Relaxed structures: F-43m BP(110) on R-3c NdAlO3(10-14)

3 cells of BP(110) on 1 of NdAlO3(10-14), with [1-1-2] along [1-210]; the film is strained by −4.1% and −4.5% in the plane and +1.6% along its normal. The learned potential PET-MAD placed the film on the substrate, for up to three pairs of terminations. DFT then relaxed up to 6 Å on each side of the interface, with the rest of the substrate held and the rest of the film rigid, and the same atoms of each slab alone.

The interface (14 Al, 42 B, 14 Nd, 42 O and 42 P atoms), relaxed in r2SCAN+rVV10:
154
Lattice="5.3164 0 0 0 7.4902 0 0 0 56" pbc="T T F"
O 1.67 3.624 7.551
O 3.642 7.37 7.553
O 0.041 1.733 8.52
Nd 2.65 1.732 8.514
Nd 2.665 5.48 8.514
O 5.276 5.481 8.518
Al 0.21 3.614 8.65
Al 5.105 7.358 8.651
O 3.891 3.571 9.68
O 1.423 7.316 9.685
O 1.191 3.666 10.16
O 4.122 7.412 10.161
Nd 0.009 1.739 11.272
O 2.555 1.747 11.257
Al 2.665 3.62 11.259
O 2.762 5.492 11.257
Nd 5.306 5.484 11.272
Al 2.65 7.365 11.261
O 4.111 3.519 12.471
O 1.205 7.264 12.473
O 1.453 3.739 12.752
O 3.863 7.484 12.751
O 0.251 1.759 13.948
Nd 2.658 1.759 13.948
Al 0 3.631 13.948
Nd 2.658 5.504 13.948
O 5.066 5.504 13.948
Al 0 7.376 13.948
O 3.862 3.468 15.142
O 1.454 7.213 15.142
O 4.113 0.079 15.391
O 1.204 3.824 15.391
Nd 0 1.787 16.586
O 2.408 1.787 16.586
Al 2.658 3.66 16.586
Nd 0 5.532 16.586
O 2.909 5.532 16.586
Al 2.658 7.405 16.586
O 4.113 3.496 17.78
O 1.204 7.241 17.78
O 3.862 0.107 18.029
O 1.454 3.852 18.029
O 0.251 1.816 19.224
Nd 2.658 1.816 19.224
Al 0 3.688 19.224
Nd 2.658 5.561 19.224
O 5.066 5.561 19.224
Al 0 7.433 19.224
O 3.846 3.522 20.413
O 1.481 7.331 20.389
O 4.142 0.125 20.709
O 1.169 3.821 20.714
Nd 5.313 1.897 21.849
O 2.829 5.582 21.756
Al 2.652 7.437 21.846
O 2.497 1.84 21.934
Al 2.656 3.735 21.878
Nd 5.282 5.579 21.894
O 4.118 3.739 23.049
O 1.203 7.286 23.028
O 1.473 3.868 23.412
O 3.813 7.444 23.401
O 0.032 1.844 24.232
Nd 2.66 1.856 24.424
Nd 2.621 5.643 24.485
Al 0.062 7.485 24.456
Al 5.242 3.7 24.6
O 5.231 5.609 24.621
O 1.53 0.204 25.644
O 3.692 3.521 25.639
P 4.547 0.465 26.932
B 1.104 0.923 26.89
P 1.175 2.937 26.855
B 3.03 3.554 26.979
P 2.825 5.425 27.22
B 4.512 6.167 27.422
P 1.959 0.428 28.63
P 3.837 2.879 28.611
B 0.328 3.464 28.594
B 3.764 0.992 28.676
P 0.267 5.363 28.727
B 2.006 6.047 28.806
P 4.663 0.386 30.287
B 1.134 1.013 30.28
P 1.155 2.894 30.265
B 2.957 3.493 30.266
B 4.694 5.983 30.348
P 2.906 5.386 30.352
P 2.013 0.394 31.911
B 3.811 0.995 31.919
P 3.802 2.886 31.909
B 0.284 3.492 31.909
P 0.255 5.378 31.946
B 2.041 5.992 31.953
P 4.682 0.39 33.548
B 1.161 0.995 33.549
P 1.137 2.886 33.548
B 2.933 3.491 33.549
P 2.91 5.383 33.548
B 4.705 5.988 33.549
P 2.023 0.39 35.174
B 3.819 0.995 35.175
P 3.796 2.886 35.174
B 0.275 3.491 35.175
P 0.251 5.383 35.174
B 2.047 5.988 35.175
P 4.682 0.39 36.8
B 1.161 0.995 36.8
P 1.137 2.886 36.8
B 2.933 3.491 36.8
P 2.91 5.383 36.8
B 4.705 5.988 36.8
P 2.023 0.39 38.425
B 3.819 0.995 38.426
P 3.796 2.886 38.425
B 0.275 3.491 38.426
P 0.251 5.383 38.425
B 2.047 5.988 38.426
P 4.682 0.39 40.051
B 1.161 0.995 40.052
P 1.137 2.886 40.051
B 2.933 3.491 40.052
P 2.91 5.383 40.051
B 4.705 5.988 40.052
P 2.023 0.39 41.677
B 3.819 0.995 41.677
P 3.796 2.886 41.677
B 0.275 3.491 41.677
P 0.251 5.383 41.677
B 2.047 5.988 41.677
P 4.682 0.39 43.302
B 1.161 0.995 43.303
P 1.137 2.886 43.302
B 2.933 3.491 43.303
P 2.91 5.383 43.302
B 4.705 5.988 43.303
P 2.02 0.393 44.938
B 3.82 0.995 44.912
P 3.792 2.89 44.938
B 0.276 3.491 44.912
P 0.247 5.387 44.938
B 2.048 5.988 44.912
P 4.681 0.391 46.548
P 1.137 2.888 46.548
P 2.909 5.384 46.548
B 1.159 0.996 46.591
B 2.931 3.493 46.591
B 4.703 5.99 46.591
B 3.588 1.163 47.869
B 0.044 3.66 47.869
B 1.816 6.157 47.869
P 1.934 0.46 48.396
P 3.706 2.956 48.396
P 0.162 5.453 48.396

The strained slab of F-43m BP(110) alone (42 B and 42 P atoms), relaxed in r2SCAN+rVV10:
84
Lattice="5.3164 0 0 0 7.4902 0 0 0 35.84" pbc="T T F"
P 4.51 0.52 7.121
P 0.966 3.017 7.121
P 2.738 5.514 7.121
B 0.858 1.218 7.655
B 2.631 3.715 7.654
B 4.403 6.211 7.655
P 1.958 0.439 8.979
B 3.752 1.044 8.95
P 3.73 2.935 8.978
B 0.207 3.541 8.95
P 0.186 5.432 8.979
B 1.979 6.038 8.95
P 4.615 0.437 10.591
B 1.096 1.042 10.623
P 1.072 2.934 10.591
B 2.868 3.54 10.623
P 2.843 5.432 10.591
B 4.64 6.036 10.624
P 1.963 0.435 12.236
B 3.757 1.041 12.228
P 3.735 2.931 12.236
B 0.213 3.537 12.228
P 0.191 5.427 12.236
B 1.985 6.035 12.228
P 4.619 0.434 13.855
B 1.099 1.039 13.855
P 1.075 2.931 13.855
B 2.871 3.536 13.855
P 2.847 5.428 13.855
B 4.643 6.033 13.855
P 1.961 0.434 15.48
B 3.757 1.039 15.481
P 3.733 2.931 15.48
B 0.213 3.536 15.481
P 0.189 5.428 15.48
B 1.985 6.033 15.481
P 4.619 0.434 17.106
B 1.099 1.039 17.107
P 1.075 2.931 17.106
B 2.871 3.536 17.107
P 2.847 5.428 17.106
B 4.643 6.033 17.107
P 1.961 0.434 18.732
B 3.757 1.039 18.732
P 3.733 2.931 18.732
B 0.213 3.536 18.732
P 0.189 5.428 18.732
B 1.985 6.033 18.732
P 4.619 0.434 20.357
B 1.099 1.039 20.358
P 1.075 2.931 20.357
B 2.871 3.536 20.358
P 2.847 5.428 20.357
B 4.643 6.033 20.358
P 1.961 0.434 21.983
B 3.757 1.039 21.984
P 3.733 2.931 21.983
B 0.213 3.536 21.984
P 0.189 5.428 21.983
B 1.985 6.033 21.984
P 4.619 0.434 23.609
B 1.099 1.039 23.609
P 1.075 2.931 23.609
B 2.871 3.536 23.609
P 2.847 5.428 23.609
B 4.643 6.033 23.609
P 1.957 0.438 25.245
B 3.758 1.039 25.219
P 3.729 2.935 25.245
B 0.214 3.536 25.219
P 0.185 5.431 25.245
B 1.986 6.033 25.219
P 4.619 0.436 26.855
B 1.096 1.041 26.897
P 1.075 2.932 26.855
B 2.869 3.538 26.897
P 2.847 5.429 26.855
B 4.641 6.035 26.897
B 3.526 1.208 28.176
B 5.298 3.705 28.176
B 1.754 6.201 28.176
P 1.871 0.504 28.702
P 3.643 3.001 28.702
P 0.099 5.498 28.702
